Relaxed surfaces of GeMgGa2N4 (Pmn21)

Miller indices refer to the conventional cell with roughly a = 6.5 Å, b = 5.5 Å, c = 5.2 Å. A slab's termination, or an adsorbate's site, needn't be the most stable one. Unless it was free, the lattice is the bulk crystal's, which may come from another functional.

A (110) slab (12 Ga, 6 Ge, 6 Mg and 24 N atoms), relaxed in r2SCAN:
48
Lattice="5.1788 0 0 0 8.4997 0 0 0 26.1833" pbc="T T F"
Mg 2.55 7.823 7.185
N 0.557 7.937 7.205
N 3.254 6.007 7.565
Ga 5.061 6.284 7.729
N 0.662 2.325 8.291
Ge 0.032 0.609 8.505
Ga 2.485 2.319 8.516
N 3.325 0.646 8.589
N 0.732 5.328 9.14
Ge 2.595 5.406 9.138
N 3.243 3.692 9.531
Ga 0.005 3.594 9.562
N 0.635 0.035 10.213
Ga 2.583 8.395 10.294
N 3.111 6.535 10.578
Mg 0.037 6.607 10.661
N 0.522 3.037 11.413
Mg 2.621 3 11.407
N 3.23 1.051 11.729
Ga 0.007 1.151 11.658
Ga 2.593 5.986 12.386
N 0.647 5.899 12.489
Ge 0 4.189 12.796
N 3.316 4.251 12.87
N 0.727 0.419 13.314
Ge 2.59 0.48 13.387
N 3.236 7.27 13.695
Ga 0.004 7.183 13.798
Ga 2.596 3.519 14.525
N 0.64 3.619 14.454
N 3.111 1.632 14.77
Mg 0.032 1.669 14.776
Mg 2.626 6.562 15.522
N 0.521 6.634 15.605
Ga 5.173 4.774 15.889
N 3.225 4.635 15.971
Ga 2.594 1.075 16.621
N 0.654 0.978 16.653
Ge 0.005 7.763 17.045
N 3.321 7.841 17.043
N 0.736 4.023 17.594
Ga 5.075 2.35 17.668
Ge 2.621 4.06 17.678
N 3.251 2.344 17.892
Ga 2.472 6.885 18.455
N 0.664 7.162 18.619
N 3.146 5.232 18.978
Mg 5.14 5.346 18.999

A (010) slab (8 Ga, 4 Ge, 4 Mg and 16 N atoms), relaxed in r2SCAN:
32
Lattice="5.1788 0 0 0 6.4747 0 0 0 23.515" pbc="T T F"
N 3.251 1.703 7.214
N 3.251 4.772 7.214
Ga 5.041 1.641 7.455
Ga 5.041 4.834 7.455
N 0.763 3.237 7.925
Mg 2.612 0 8.019
Ge 2.644 3.237 7.951
N 0.558 0 8.172
N 3.106 3.237 9.834
Ge 5.169 0 10.015
Mg 0.031 3.237 9.962
N 3.315 0 10.053
N 0.65 1.505 10.85
Ga 2.603 1.634 10.809
Ga 2.603 4.841 10.809
N 0.65 4.97 10.85
Ga 0.014 1.603 12.706
N 3.239 1.733 12.665
N 3.239 4.742 12.665
Ga 0.014 4.871 12.706
N 0.726 3.237 13.462
Ge 2.579 3.237 13.5
Mg 2.62 0 13.553
N 0.517 0 13.681
N 3.147 3.237 15.343
Mg 0.023 3.237 15.496
Ge 0.054 0 15.564
N 3.352 0 15.59
Ga 2.451 1.596 16.06
Ga 2.451 4.879 16.06
N 0.662 1.534 16.301
N 0.662 4.94 16.301

A (230) slab (28 Ga, 14 Ge, 14 Mg and 56 N atoms), relaxed in r2SCAN:
112
Lattice="5.1788 0 0 0 22.3291 0 0 0 27.0928" pbc="T T F"
N 3.267 3.274 7.185
Mg 2.56 5.119 7.18
N 0.57 5.228 7.224
Ga 5.066 3.506 7.389
N 0.762 2.27 8.572
Ge 2.64 2.295 8.578
N 3.251 0.594 8.72
Ge 0.036 6.14 8.712
N 3.332 6.163 8.802
N 0.666 7.867 8.838
N 3.256 11.597 8.839
Mg 2.552 13.447 8.789
N 0.558 13.556 8.839
Ga 5.042 0.67 8.961
Ga 2.49 7.813 9.058
Ga 5.064 11.834 9.051
N 3.109 3.218 10.232
Mg 0.044 3.296 10.336
Ga 2.592 5.085 10.324
N 0.643 5.257 10.279
Ga 0.009 8.856 10.337
N 3.247 8.96 10.327
N 0.734 10.641 10.264
Ge 2.597 10.714 10.273
Ge 0.032 14.464 10.331
Mg 2.608 21.844 10.262
N 3.324 14.487 10.422
N 0.657 16.197 10.412
N 3.237 19.945 10.418
N 0.55 21.909 10.405
Ga 2.48 16.145 10.627
Ga 5.035 20.138 10.593
N 0.734 18.992 11.801
Ga 2.608 2.303 11.879
Ga 0.009 6.062 11.913
N 3.112 11.557 11.903
N 0.634 13.595 11.911
Ga 0.001 17.194 11.901
N 3.24 17.303 11.882
Ge 2.6 19.062 11.852
N 3.309 0.491 12.046
Ge 5.165 0.481 12.014
N 0.649 2.2 11.98
N 3.234 5.947 11.963
Mg 2.625 7.919 12.031
N 0.525 7.961 12.046
Mg 0.039 11.61 12.001
Ga 2.582 13.434 11.955
N 3.237 3.311 13.431
N 0.73 5.008 13.387
Ga 0.004 3.217 13.521
Ge 2.595 5.053 13.468
Mg 0.028 19.926 13.519
N 3.1 19.877 13.486
Ga 2.605 21.792 13.541
N 0.64 21.904 13.5
Ge 0.005 8.828 13.625
Ga 2.593 10.663 13.572
N 3.23 14.306 13.593
Ga 0.015 14.418 13.552
N 0.511 16.333 13.607
Mg 2.617 16.284 13.574
N 3.32 8.873 13.706
N 0.648 10.57 13.661
N 3.115 5.92 15.047
N 0.72 13.389 15.047
Ga 5.171 0.447 15.137
Mg 2.628 2.271 15.092
Mg 0.036 5.961 15.062
N 0.644 7.934 15.13
N 3.238 11.68 15.113
Ge 2.575 13.4 15.079
N 3.224 0.285 15.182
N 0.523 2.323 15.19
Ga 2.599 7.818 15.18
Ga 0.019 11.578 15.214
Ge 0.011 17.148 15.24
N 0.65 18.906 15.211
Ga 2.59 19.016 15.192
N 3.323 17.218 15.292
Ga 2.446 16.072 16.5
Ga 5.07 20.065 16.466
N 3.139 14.3 16.688
N 0.648 16.265 16.675
N 3.247 20.013 16.681
N 0.735 21.723 16.671
Ge 0.008 3.167 16.819
N 3.324 3.239 16.828
N 0.657 4.921 16.765
Ga 2.598 5.025 16.756
N 3.232 8.624 16.814
Ga 0.002 8.796 16.768
Mg 2.633 10.585 16.757
Mg 0.018 14.366 16.831
Ge 2.621 21.745 16.761
N 0.52 10.663 16.861
Ga 2.474 2.047 18.042
Ga 5.079 6.067 18.034
Ga 2.453 13.211 18.132
N 3.148 0.324 18.254
Mg 5.141 0.433 18.303
N 0.667 2.284 18.254
N 3.255 6.014 18.255
N 0.742 7.718 18.29
Ge 2.626 7.741 18.381
N 0.662 13.286 18.373
Ge 0.051 11.585 18.514
N 3.351 11.61 18.521
Ga 2.476 10.374 19.704
N 3.159 8.652 19.869
Mg 5.15 8.762 19.913
N 0.677 10.607 19.908

A (120) slab (20 Ga, 10 Ge, 10 Mg and 40 N atoms), relaxed in r2SCAN:
80
Lattice="5.1788 0 0 0 14.0716 0 0 0 27.8303" pbc="T T F"
N 3.265 3.709 7.177
Ga 5.065 3.915 7.405
Mg 2.559 5.543 7.378
N 0.568 5.647 7.439
N 3.25 0.87 8.409
N 0.76 2.55 8.438
Ge 2.639 2.576 8.448
Ga 5.042 0.912 8.652
Ge 0.033 6.388 9.018
N 3.328 6.402 9.109
N 0.661 8.092 9.345
Ga 2.486 8.01 9.557
N 3.238 11.784 9.789
Mg 2.607 13.687 9.814
Ga 5.035 11.952 9.997
N 0.547 13.74 9.965
N 3.108 3.312 10.193
Mg 0.042 3.375 10.303
Ga 2.589 5.155 10.497
N 0.64 5.332 10.474
Ga 0.002 8.893 10.95
N 3.241 8.997 10.956
N 0.733 10.69 11.082
Ge 2.6 10.747 11.117
N 3.31 0.401 11.701
Ge 5.167 0.39 11.66
Ga 2.606 2.216 11.723
N 0.648 2.105 11.811
N 3.232 5.822 12.225
Ga 0.007 5.941 12.188
N 0.523 7.814 12.542
Mg 2.621 7.768 12.526
N 3.107 11.396 12.823
Mg 0.031 11.428 12.927
N 0.643 13.402 13.031
Ga 2.599 13.282 13.056
N 3.235 3.039 13.382
Ga 0.002 2.931 13.457
N 0.728 4.728 13.532
Ge 2.591 4.762 13.617
Ge 0.002 8.485 14.214
N 3.317 8.519 14.299
N 0.646 10.208 14.449
Ga 2.591 10.316 14.373
N 3.233 13.917 14.8
Ga 0.01 14.037 14.774
Mg 2.62 1.82 14.903
N 0.517 1.851 15.007
N 3.113 5.434 15.289
Mg 0.032 5.479 15.304
Ga 2.596 7.306 15.642
N 0.642 7.425 15.605
N 3.237 11.142 16.019
Ga 0.016 11.032 16.107
N 0.721 12.847 16.13
Ge 2.577 12.858 16.17
Ge 0.01 2.5 16.713
N 3.322 2.558 16.749
N 0.651 4.251 16.875
Ga 2.592 4.354 16.88
Ga 0 8.093 17.333
N 3.23 7.915 17.357
Mg 2.631 9.872 17.528
N 0.519 9.935 17.637
Ga 2.446 1.295 17.833
N 3.137 13.579 17.865
N 0.648 1.464 18.042
Mg 0.018 13.632 18.016
Ga 5.075 5.238 18.274
N 3.25 5.155 18.485
N 0.739 6.846 18.721
Ge 2.622 6.86 18.812
Ga 2.453 12.336 19.179
Ge 0.049 10.672 19.382
N 3.35 10.698 19.392
N 0.66 12.377 19.422
N 3.158 7.601 20.391
Ga 2.475 9.333 20.425
Mg 5.148 7.705 20.452
N 0.676 9.538 20.654

A (210) slab (16 Ga, 8 Ge, 8 Mg and 32 N atoms), relaxed in r2SCAN:
64
Lattice="5.1788 0 0 0 12.7757 0 0 0 23.8108" pbc="T T F"
N 0.652 12.149 7.133
Mg 2.565 2.463 7.33
N 0.569 2.557 7.338
N 0.701 8.755 7.252
N 0.651 5.607 7.384
Ga 2.399 12.051 7.519
Ga 2.464 5.66 7.584
Ge 2.401 8.834 7.554
Mg 0.007 10.495 8.02
Ga 0.053 0.886 8.072
Ga 0.019 7.232 8.128
N 3.26 7.307 8.056
N 3.147 10.373 8.146
Ge 0.042 4.049 8.173
N 3.334 4.148 8.244
N 3.273 0.796 8.27
N 0.742 0.741 9.99
Ge 2.591 0.816 10.032
N 0.646 4.116 9.972
Ga 2.582 4.004 10.089
Mg 2.62 7.241 10.131
N 0.52 7.305 10.085
N 0.643 10.383 10.107
Ga 2.58 10.448 10.106
Mg 0.05 2.406 10.947
N 3.138 2.353 10.941
N 3.253 12.07 10.874
Ga 0.01 5.626 10.961
Ge 0.008 8.872 10.968
N 3.319 8.931 11.033
Ga 0.025 12.025 10.951
N 3.237 5.544 11.084
N 0.648 8.873 12.726
N 0.73 5.486 12.778
Ge 2.598 5.545 12.843
Ga 2.599 8.791 12.849
N 0.663 2.347 12.937
Ga 2.614 2.391 12.86
Mg 2.64 12.011 12.864
N 0.548 12.063 12.87
N 3.232 4.034 13.704
Ga 5.169 3.969 13.705
N 3.11 7.111 13.726
Mg 0.031 7.176 13.68
Ga 5.171 10.412 13.722
Ge 0.001 0.824 13.779
N 3.331 0.899 13.821
N 3.236 10.3 13.838
N 0.683 0.845 15.541
N 0.745 10.268 15.566
Ge 2.632 10.368 15.638
Ga 2.643 0.754 15.739
N 0.558 4.043 15.665
Ga 2.609 7.184 15.683
Mg 2.596 3.922 15.791
N 0.671 7.109 15.755
Ga 5.054 8.756 16.227
Ga 4.988 2.365 16.292
Ge 4.99 5.583 16.257
N 3.241 8.809 16.427
N 3.159 11.859 16.473
Mg 5.154 11.953 16.481
N 3.291 5.662 16.559
N 3.242 2.267 16.678

A (100) slab (8 Ga, 4 Ge, 4 Mg and 16 N atoms), relaxed in r2SCAN with the first 16 atoms held:
32
Lattice="5.1788 0 0 0 5.5067 0 0 0 25.7649" pbc="T T F"
N 3.306 1.05 10.397
Ge 5.17 0.968 10.397
Mg 2.616 4.603 10.397
N 0.518 4.678 10.397
N 0.637 1.844 11.902
Ga 2.585 1.831 12.023
Ga 5.174 3.676 12.009
N 3.226 3.663 12.13
N 3.107 0.828 13.635
Mg 0.026 0.903 13.635
N 0.717 4.457 13.635
Ge 2.581 4.539 13.635
N 3.226 3.663 15.139
Ga 2.585 1.831 15.246
Ga 5.174 3.676 15.26
N 0.637 1.844 15.368
N 3.139 0.86 7.17
Mg 5.144 0.859 7.178
N 0.722 4.497 7.181
Ge 2.446 4.755 7.428
N 3.251 3.642 8.632
Ga 2.582 1.835 8.744
Ga 0.014 3.675 8.752
N 0.635 1.844 8.876
Ge 0.006 0.96 16.898
N 3.321 1.039 16.872
Mg 2.617 4.632 16.945
N 0.536 4.682 16.881
Ga 2.517 2.064 18.289
Ga 5.018 3.542 18.29
N 0.677 1.855 18.37
N 3.244 3.697 18.645

A (110) slab (20 Ga, 10 Ge, 10 Mg and 40 N atoms), relaxed in r2SCAN with the first 32 atoms held:
80
Lattice="5.1788 0 0 0 8.4997 0 0 0 34.5728" pbc="T T F"
N 0.717 0.422 13.341
Ge 2.581 0.474 13.403
N 3.226 7.261 13.71
Ga 5.174 7.177 13.799
N 0.637 3.616 14.422
Ga 2.585 3.516 14.491
N 3.107 1.638 14.771
Mg 0.026 1.687 14.829
Mg 2.616 6.55 15.55
N 0.518 6.599 15.607
Ga 5.174 4.721 15.887
N 3.226 4.621 15.956
Ga 2.585 1.06 16.579
N 0.637 0.976 16.668
N 3.306 7.815 17.037
Ge 5.17 7.763 16.975
N 0.717 3.989 17.536
Ge 2.581 4.042 17.598
N 3.226 2.328 17.905
Ga 5.174 2.245 17.994
N 0.637 7.184 18.617
Ga 2.585 7.083 18.686
N 3.107 5.206 18.966
Mg 0.026 5.255 19.023
Mg 2.616 1.618 19.744
N 0.518 1.667 19.802
Ga 5.174 8.289 20.082
N 3.226 8.188 20.15
Ga 2.585 4.628 20.774
N 0.637 4.544 20.863
Ge 5.17 2.83 21.17
N 3.306 2.883 21.232
Mg 2.542 7.826 7.191
N 0.548 7.938 7.212
N 3.245 6.008 7.564
Ga 5.052 6.284 7.728
N 0.652 2.324 8.285
Ge 0.023 0.61 8.512
Ga 2.476 2.319 8.511
N 3.317 0.647 8.597
N 0.723 5.327 9.139
Ge 2.586 5.406 9.138
N 3.235 3.691 9.525
Ga 5.175 3.592 9.557
N 0.627 0.039 10.222
Ga 2.576 8.398 10.302
N 3.103 6.537 10.578
Mg 0.028 6.61 10.657
N 0.514 3.034 11.403
Mg 2.613 2.994 11.399
N 3.222 1.046 11.744
Ga 0 1.149 11.677
Ga 2.584 5.99 12.386
N 0.638 5.903 12.483
Ge 5.173 4.19 12.779
N 3.31 4.252 12.854
N 0.721 7.553 21.719
Ge 2.583 7.615 21.794
N 3.228 5.901 22.09
Ga 5.174 5.815 22.187
N 0.632 2.259 22.828
Ga 2.59 2.156 22.896
Mg 0.024 0.311 23.174
N 3.103 0.271 23.169
Mg 2.618 5.195 23.916
N 0.514 5.268 23.995
Ga 5.165 3.407 24.271
N 3.217 3.266 24.351
N 0.645 8.114 25.048
Ga 2.585 8.213 25.016
Ge 5.176 6.398 25.435
N 3.313 6.477 25.434
N 0.728 2.658 25.976
Ga 5.065 0.986 26.062
Ge 2.613 2.695 26.06
N 3.242 0.981 26.288
Ga 2.462 5.521 26.844
N 0.656 5.797 27.009
N 3.138 3.867 27.361
Mg 5.132 3.979 27.382
